Relaxed structures: amorphous Si78Zr12Al10 oxide

A learned potential made each cell by melting and quenching, and DFT then relaxed it at 0 K.

A cell of the glass, with its volume free (Al4O66Si26Zr4), relaxed in r2SCAN+rVV10:
100
Lattice="11.6443 0 0 0 11.6443 0 0 0 11.6443" pbc="T T T"
O 2.783 0.799 0.113
O 7.32 2.69 0.057
O 3.101 3.35 0.235
Si 3.176 4.959 0.199
O 1.684 5.615 0.36
Si 2.03 2.172 0.549
Zr 6.636 7.792 0.604
Si 6.454 1.699 1.023
Si 3.357 9.093 1.024
Si 7.925 10.773 1.018
O 4.124 10.52 1.154
O 4.104 5.41 1.453
O 4.443 7.979 1.474
O 7.125 9.462 1.52
O 9.469 10.528 1.49
O 7.392 0.541 1.685
Si 0.771 5.616 1.719
O 11.376 4.42 1.893
O 2.082 9.004 1.931
O 0.217 7.12 2.025
O 1.558 2.172 2.086
O 5.456 2.367 2.062
O 6.291 6.571 2.213
Si 4.702 6.608 2.366
Al 0.119 2.94 2.746
Si 0.871 8.404 2.791
O 1.909 5.307 2.865
O 11.524 9.668 2.924
Si 9.953 10.084 2.954
O 10.436 1.991 3.22
Al 4.893 2.574 3.667
O 9.293 8.791 3.69
O 4.009 6.841 3.808
O 9.555 11.296 4.003
O 3.403 3.405 4.189
Si 2.157 4.461 4.185
O 1.525 7.895 4.195
O 0.968 3.339 4.392
O 1.251 0.256 4.49
O 4.216 1.035 4.46
Si 9.791 1.231 4.455
O 6.169 3.198 4.619
Si 2.763 7.079 4.858
O 8.54 2.056 5.044
Zr 2.196 1.772 5.271
O 2.328 5.568 5.344
Zr 9.483 9.015 5.628
O 10.786 1.03 5.744
Si 7.122 2.476 5.67
Si 0.254 11.473 5.762
Si 4.938 0.556 5.869
O 11.213 10.046 5.943
O 7.689 9.729 6.009
O 6.441 1.044 6.061
O 5.029 10.618 6.129
O 3.228 7.867 6.17
O 9.868 7.273 6.401
O 3.869 1.496 6.782
Si 6.286 9.736 6.793
O 1.358 0.315 6.88
O 5.719 8.221 6.863
O 9.148 4.753 7.023
O 1.29 2.926 7.122
O 7.083 3.301 7.071
O 11.615 5.402 7.124
Si 10.129 6.017 7.399
Si 4.275 7.746 7.398
Si 7.792 4.482 7.868
Si 0.803 4.302 7.955
O 4.332 6.25 7.969
Al 1.19 1.422 8.215
O 7.152 5.881 8.334
O 6.583 10.315 8.263
Si 4.033 2.077 8.39
O 4.278 3.677 8.376
O 2.078 5.062 8.561
O 3.791 8.763 8.573
Si 3.654 5.093 8.847
O 5.328 1.351 8.891
O 9.821 6.438 8.928
O 2.662 1.652 9.086
O 11.436 1.233 9.184
O 11.545 3.798 9.21
O 8.008 1.475 9.406
O 8.186 4.091 9.514
Zr 6.639 0.052 9.63
Al 8.292 6.121 9.686
Si 4.233 9.116 10.071
Si 11.264 2.497 10.163
O 4.432 10.775 10.21
Si 8.32 2.686 10.398
O 3.864 5.399 10.438
O 5.557 8.412 10.628
O 9.844 2.646 10.914
O 2.995 8.841 11.107
O 7.75 10.86 11.074
O 7.926 6.798 11.197
O 0.709 2.423 11.333
O 5.497 0.867 11.583
Si 4.132 11.619 11.608

A cell of the glass, with its volume free (Al4O68Si27Zr4), relaxed in r2SCAN+rVV10:
103
Lattice="11.3964 0 0 0 11.3964 0 0 0 11.3964" pbc="T T T"
O 1.598 6.763 0.136
Si 6.715 9.744 0.077
O 5.165 10.202 0.127
Si 5.281 1.769 0.176
O 4.047 7.679 0.326
O 0.321 0.067 0.426
O 5.014 3.41 0.579
O 10.442 6.457 0.738
Si 0.249 7.508 0.698
O 6.672 8.241 0.73
O 5.667 5.772 0.916
O 7.63 10.773 0.89
Si 5.372 7.367 1.194
O 5.649 1.094 1.579
Si 11.121 0.327 1.89
O 10.622 1.864 2.017
Al 9.787 5.617 2.146
O 9.143 3.98 2.165
O 0.48 8.082 2.243
O 9.9 10.717 2.175
Si 8.326 11.044 2.33
Al 4.962 4.074 2.452
O 3.437 4.893 2.547
O 3.332 0.619 2.733
O 8.221 1.262 2.698
Si 9.337 2.5 2.782
O 8.631 6.815 2.777
O 5.317 7.635 2.794
O 0.834 0.062 3.013
Si 4.846 1.12 3.007
O 0.161 5.614 3.042
O 6.233 4.859 3.295
O 7.74 9.877 3.297
O 1.652 2.599 3.394
O 4.81 2.646 3.42
Si 0.602 7.154 3.545
Si 2.001 1.015 3.574
Zr 1.917 4.514 3.648
Zr 7.377 7.954 3.647
O 2.166 6.936 3.933
O 5.514 0.127 4.117
O 3.689 9.585 4.295
O 9.581 2.72 4.406
Zr 3.958 7.684 4.565
O 9.759 5.33 4.832
O 11.095 7.538 4.844
Si 6.245 4.94 4.887
Si 4.962 10.305 5.023
O 2.161 0.701 5.135
O 6.027 6.586 5.135
O 5.926 8.981 5.226
Si 9.131 3.929 5.377
O 7.543 4.16 5.42
O 8.483 7.598 5.45
O 2.462 4.648 5.564
Si 9.876 6.761 5.606
O 5.008 4.301 5.68
O 3.301 7.807 6.443
Al 1.247 0.775 6.548
O 4.61 10.761 6.527
Si 3.706 4.502 6.586
O 9.675 3.78 6.893
Zr 6.772 7.741 6.912
O 11.305 11.266 7.064
O 10.114 6.378 7.183
O 1.063 2.414 7.27
O 3.637 3.201 7.538
O 7.719 9.364 7.501
O 6.946 5.83 7.575
O 3.864 5.671 7.675
O 2.749 0.757 7.757
Si 4.236 0.039 7.904
Si 3.775 7.274 7.905
Si 9.98 4.955 8.019
O 5.233 7.926 8.128
Si 2.466 2.364 8.173
O 7.057 3.116 8.232
O 5.218 1.249 8.252
O 7.661 0.494 8.486
Si 10.886 11.32 8.629
Si 7.216 4.686 8.665
Si 8.075 10.33 8.725
Si 6.653 1.686 8.849
O 11.258 4.482 8.835
Al 0.213 2.806 8.941
O 9.655 10.34 8.993
O 10.603 1.433 9.142
O 8.755 4.953 9.096
O 4.088 10.445 9.158
O 2.894 7.482 9.275
O 0.781 10.677 9.402
O 1.867 2.644 9.609
O 6.197 4.799 9.931
O 7.262 9.706 9.978
O 6.463 1.804 10.479
O 3.671 5.345 10.634
Si 3.89 10.782 10.742
Si 2.999 6.842 10.77
O 3.977 1.024 10.95
Si 0.923 10.255 10.942
Si 5.126 4.851 11.087
O 0.136 8.87 11.22
O 2.519 10.141 11.267

A cell of the glass, with its volume free (Al2O65Si27Zr4), relaxed in r2SCAN+rVV10:
98
Lattice="11.1855 0 0 0 11.1855 0 0 0 11.1855" pbc="T T T"
O 1.944 10.645 0.172
O 7.909 4.781 0.296
Si 3.615 10.506 0.251
Si 9.459 1.528 0.449
O 9.208 7.07 0.645
Si 6.541 5.439 0.883
O 10.911 1.856 1.06
O 6.553 7.049 1.128
O 10.683 4.525 1.17
O 3.633 5.048 1.183
Al 9.243 5.41 1.31
O 8.294 1.828 1.514
Zr 7.802 8.544 1.521
O 1.791 3.346 1.726
O 4.103 10.984 1.689
Si 0.185 3.237 1.811
O 6.534 9.958 1.942
O 6.093 4.732 2.269
Si 3.01 4.168 2.386
Si 5.421 10.928 2.628
O 6.002 1.249 2.668
Si 7.51 1.753 2.929
O 8.49 5.525 2.882
O 9.01 8.751 3.055
O 3.844 3.119 3.33
O 10.915 3.094 3.362
Si 7.234 4.706 3.466
O 2.634 5.217 3.573
O 7.574 3.149 3.714
O 8.181 0.65 3.887
O 0.765 0.715 4.014
O 5.011 10.396 4.097
O 3.702 8.092 4.212
O 0.236 9.371 4.248
Si 9.862 8.902 4.428
Si 0.211 2.14 4.57
Al 2.95 6.607 4.606
O 6.61 5.301 4.817
Si 3.922 9.512 4.929
Si 0.989 10.612 4.97
O 9.942 7.435 5.141
O 2.554 10.351 5.066
Zr 3.312 3.605 5.164
Si 8.915 0.524 5.313
O 1.465 2.85 5.331
O 1.413 6.701 5.31
O 9.266 10.116 5.349
O 10.049 1.699 5.391
O 4.119 5.624 5.656
Si 5.734 5.878 6.032
Si 0.035 6.967 6.044
O 6.05 7.458 6.143
O 4.839 2.916 6.211
O 4.402 9.366 6.477
O 0.405 10.996 6.476
O 8.035 0.781 6.643
O 10.895 5.602 6.91
O 0.288 8.246 7.031
Si 5.664 8.639 7.167
O 6.914 9.654 7.254
O 5.587 0.73 7.54
O 6.139 5.305 7.469
Si 7.019 0.031 7.645
Si 5.033 2.243 7.693
O 1.745 3.965 7.845
Si 11.075 0.175 7.954
O 8.569 3.579 8.136
O 10.608 1.706 8.163
O 3.473 2.112 8.16
Si 0.566 5.067 8.186
O 9.919 10.371 8.604
O 5.336 8.129 8.686
O 5.896 3.033 8.788
Zr 0.957 8.275 8.824
Si 9.823 2.942 8.904
O 1.28 6.328 8.879
O 1.167 10.929 8.9
Si 2.507 3.081 8.987
Zr 7.136 4.628 9
O 2.844 8.82 9.018
O 7.566 0.064 9.19
O 10.829 4.187 9.193
O 8.241 6.451 9.339
Si 4.112 8.196 9.749
Si 8.81 10.438 9.816
O 1.662 2.046 9.942
O 3.268 4.125 9.935
O 10.524 7.991 9.881
Si 2.088 0.473 10.042
O 3.741 0.359 10.146
Si 9.073 7.462 10.23
O 9.227 2.407 10.309
O 3.724 6.732 10.31
O 8.276 8.978 10.455
O 5.605 5.064 10.749
Si 3.964 5.242 10.813
O 4.381 9.125 11.068
O 9.386 11.147 11.158

A cell of the glass, with its volume free (Al4O66Si26Zr4), relaxed in r2SCAN+rVV10:
100
Lattice="11.1934 0 0 0 11.1934 0 0 0 11.1934" pbc="T T T"
O 0.228 8.765 0.028
O 7.592 3.509 0.087
O 2.005 4.418 0.106
O 3.132 0.818 0.177
O 10.138 10.942 0.18
O 7.901 0.955 0.294
Si 9.131 3.853 0.346
Si 6.787 2.117 0.518
O 10.007 2.477 0.517
O 8.755 8.643 0.591
O 2.97 8.324 0.825
Si 10.138 9.446 0.776
Si 9.399 0.996 0.899
Si 7.202 8.585 1.048
O 4.37 4.013 1.194
Zr 0.478 4.778 1.254
Si 2.899 0.359 1.735
O 9.423 4.724 1.726
O 0.74 6.576 1.828
O 6.806 9.882 1.935
O 6.96 7.253 1.997
O 6.44 2.08 2.074
Zr 1.448 8.461 2.063
O 1.59 10.64 2.094
O 4.221 10.678 2.052
O 10.602 9.296 2.337
O 9.584 0.766 2.481
O 6.652 4.659 2.524
Si 5.065 4.427 2.602
O 2.817 1.689 2.699
O 0.912 3.553 2.706
O 4.58 5.985 2.947
Si 5.486 10.13 2.877
Si 5.719 7.137 3.1
Zr 8.301 5.366 3.341
O 5.077 8.595 3.346
Si 1.682 2.445 3.607
Al 5.974 1.748 3.665
Zr 10.799 10.972 3.696
O 4.83 3.305 3.835
O 5.802 0.062 3.967
O 1.57 8.309 4.053
O 0.69 1.327 4.207
O 6.728 6.699 4.351
O 8.392 3.802 4.478
O 9.51 6.235 4.71
O 2.334 3.304 4.849
O 9.496 10.772 5.112
O 6.482 2.287 5.327
O 2.659 5.764 5.615
Si 1.27 8.337 5.631
Al 4.754 2.946 5.68
Si 7.937 2.94 5.756
O 0.249 4.67 5.757
Si 6.426 7.431 5.829
O 6.827 8.944 5.802
Si 1.831 4.396 5.935
Si 10.485 5.966 5.942
O 0.676 9.822 5.92
O 4.854 7.171 5.956
O 3.876 1.57 6.135
O 9.105 1.932 6.128
O 0.175 7.278 6.199
Si 9.206 0.348 6.524
Si 3.449 6.815 6.598
O 2.561 8.161 6.591
O 7.201 6.496 6.859
O 7.618 3.874 7.036
O 4.792 4.063 6.978
Al 6.48 10.058 7.118
O 4.813 10.585 7.168
O 7.835 11.143 7.205
O 2.136 0.1 7.439
Si 3.717 0.536 7.355
O 9.636 5.594 7.357
Si 0.73 10.548 7.414
O 10.56 0.223 7.454
O 2.219 3.951 7.46
Si 7.942 5.327 7.6
O 3.602 6.095 8.039
Si 3.676 4.453 8.079
O 6.537 9.068 8.55
O 0.681 9.468 8.637
O 3.916 1.248 8.83
O 8.008 5.5 9.18
Al 9.709 5.842 9.282
O 10.458 7.339 9.303
O 3.946 3.997 9.608
O 4.117 8.443 9.567
Si 0.515 8.244 9.661
Si 5.551 9.173 9.773
O 1.822 7.328 9.851
Si 4.398 0.854 10.312
O 5.212 10.66 10.315
O 10.151 4.732 10.578
Si 3.252 7.576 10.602
O 5.496 1.956 10.794
O 3.968 6.186 10.995
O 6.23 8.368 11.017
Si 3.59 4.622 11.073

A cell of the glass, with its volume free (Al4O66Si26Zr4), relaxed in r2SCAN+rVV10:
100
Lattice="11.2033 0 0 0 11.2033 0 0 0 11.2033" pbc="T T T"
O 2.196 5.295 0.546
O 8.894 3.514 0.563
O 9.175 8.25 0.658
O 5.744 6.496 0.778
Si 9.609 6.652 0.781
O 10.674 1.589 0.874
O 5.527 0.96 0.959
Si 4.287 2.051 1.031
Si 7.061 0.518 1.085
Si 11.118 0.087 1.315
O 2.954 1.225 1.261
O 11.149 6.488 1.282
O 7.295 10.229 1.748
Si 1.203 5.561 1.79
O 8.589 5.973 1.829
Si 8.757 9.301 1.794
O 9.834 10.442 1.87
O 7.959 1.484 1.961
Si 8.385 3.048 2.017
O 4.564 3.102 2.236
O 0.628 4.113 2.294
Zr 6.822 6.686 2.417
O 3.441 9.917 2.415
O 0.876 0.073 2.592
Al 2.573 0.205 2.624
O 7.021 3.719 2.671
O 5.724 8.473 2.754
O 2.041 6.193 3.024
O 8.162 8.388 3.02
O 9.515 3.13 3.167
Si 5.727 2.947 3.363
Si 4.353 9.086 3.389
Si 10.851 3.902 3.555
Al 6.894 9.67 3.58
O 5.808 1.405 3.804
O 10.518 5.407 4.098
O 6.013 6.095 4.084
O 3.614 7.942 4.202
O 2.953 0.686 4.329
Si 2.678 6.659 4.429
O 5.249 10.114 4.389
O 8.066 10.501 4.513
O 5.315 3.681 4.734
Al 4.671 0.573 4.834
O 0.337 3.083 4.801
O 10.62 0.127 5.187
Si 5.213 5.223 5.174
O 3.633 5.579 5.18
O 1.513 7.092 5.46
Si 10.033 5.744 5.599
Si 9.123 10.874 5.638
O 8.559 5.073 5.747
O 1.949 9.644 5.749
Zr 1.288 0.282 5.77
O 9.835 7.297 5.897
Si 0.286 3.433 6.4
O 4.581 0.888 6.521
O 8.428 0.878 6.479
O 11.132 5.01 6.588
O 6.02 5.352 6.59
Si 1.7 8.27 6.575
O 9.3 9.691 6.731
Si 7.5 4.795 6.941
O 1.608 2.725 6.989
O 10.229 2.71 7.135
O 7.523 3.182 7.124
Si 9.967 8.311 7.158
Si 8.748 2.156 7.34
O 0.346 8.398 7.472
O 2.916 7.86 7.57
O 0.948 0.003 7.686
Si 4.712 1.38 8.013
O 4.822 3.001 8.272
O 8.086 5.403 8.309
O 9.166 7.796 8.449
O 6.082 0.756 8.69
Al 2.155 2.645 8.687
O 3.259 1.148 8.803
O 8.723 1.806 8.976
O 2.537 4.232 9.242
Si 2.872 7.825 9.212
Si 8.366 6.674 9.272
Zr 1.587 11.065 9.546
Si 7.225 1.431 9.627
O 1.747 6.721 9.641
O 2.518 9.333 9.648
O 0.869 1.912 9.668
Si 5.221 3.54 9.769
O 5.383 5.11 9.774
O 6.937 7.244 9.772
O 4.308 7.456 9.867
O 6.665 2.854 10.136
Si 1.667 5.189 10.193
O 0.184 4.495 10.304
Si 5.566 6.598 10.378
O 9.297 6.15 10.479
Zr 10.402 2.804 10.581
O 7.657 0.401 10.786
O 4.218 2.902 10.864
O 0.471 10.639 11.137

A cell of the glass, with its volume free (Al2O67Si27Zr5), relaxed in r2SCAN+rVV10:
101
Lattice="11.008 0 0 0 11.008 0 0 0 11.008" pbc="T T T"
O 6.926 9.187 0.122
Si 10.656 9.429 0.315
O 0.533 2.327 0.671
O 5.635 3.909 0.723
O 2.566 0.743 0.885
Si 0.96 0.832 1.033
O 10.371 6.679 1.081
O 9.217 9.379 1.136
O 0.788 8.956 1.341
Si 7.68 9.22 1.643
O 4.649 8.712 1.782
Si 5.747 3.727 2.314
O 7.364 7.82 2.446
O 7.175 10.589 2.417
O 0.513 0.4 2.537
O 6.517 2.285 2.491
O 6.446 5.133 2.745
Si 10.349 6.482 2.687
O 4.28 3.524 3.001
O 0.492 5.392 2.961
O 8.913 5.843 3.09
Si 7.094 0.986 3.265
O 10.8 2.886 3.343
Si 7.4 6.355 3.275
Si 4.151 8.982 3.297
Zr 0.755 9.366 3.3
O 10.659 7.762 3.568
O 2.578 8.737 3.557
O 4.363 10.567 3.722
O 8.498 1.381 3.933
O 3.714 5.918 3.874
Si 0.373 4.204 4.015
Si 3.423 4.37 4.098
Zr 10.515 1.182 4.233
O 9.822 10.172 4.175
O 5.084 8.15 4.312
O 1.915 3.877 4.41
O 6.278 0.903 4.729
O 7.012 6.296 4.883
O 1.064 10.983 5.041
Si 4.783 0.286 5.084
O 10.319 4.631 5.228
O 3.812 1.528 5.425
Zr 4.85 6.556 5.424
O 8.45 8.33 5.444
O 7.544 3.291 5.618
O 4.141 4.164 5.58
Si 9.165 9.744 5.618
Al 7.919 1.51 5.949
O 9.728 2.259 5.998
Si 9.126 3.814 5.99
O 8.137 10.825 6.202
O 3.258 7.204 6.384
O 4.897 10.36 6.404
Si 4.01 2.771 6.468
Si 0.83 10.539 6.593
Zr 7.923 6.959 6.716
O 10.41 9.795 6.689
O 6.083 7.989 6.856
O 1.927 9.461 7.027
O 5.387 2.665 7.229
O 8.485 4.774 7.188
O 0.807 0.904 7.437
O 2.692 2.809 7.395
Al 6.794 3.736 7.37
O 5.906 5.503 7.361
O 9.815 7.292 7.38
Si 2.662 8.138 7.532
Si 5.309 9.247 7.49
O 7.75 2.056 7.826
Si 1.707 1.918 8.316
O 3.992 8.712 8.329
O 1.783 7.243 8.547
O 6.145 9.859 8.725
Si 5.282 5.607 8.932
Si 9.747 7.695 8.921
O 8.181 8.281 8.919
O 0.817 2.988 9.146
O 3.654 5.409 9.088
O 2.499 0.895 9.273
Si 8.156 1.493 9.307
O 6.029 4.121 9.277
O 8.342 10.893 9.512
Si 7.456 9.57 9.589
O 9.755 6.283 9.664
Si 2.458 6.354 9.746
O 9.556 2.057 9.786
O 5.712 6.889 9.786
O 10.579 8.725 9.855
O 7.012 1.979 10.355
O 4.414 2.088 10.414
Si 10.771 2.889 10.386
Si 5.749 2.967 10.445
Si 3.484 0.763 10.543
O 1.241 5.571 10.452
O 4.285 10.403 10.531
Si 10.677 5.711 10.837
O 3.104 7.368 10.804
Zr 4.692 8.492 10.832
O 10.124 4.225 11.003
O 0.081 10.957 10.989
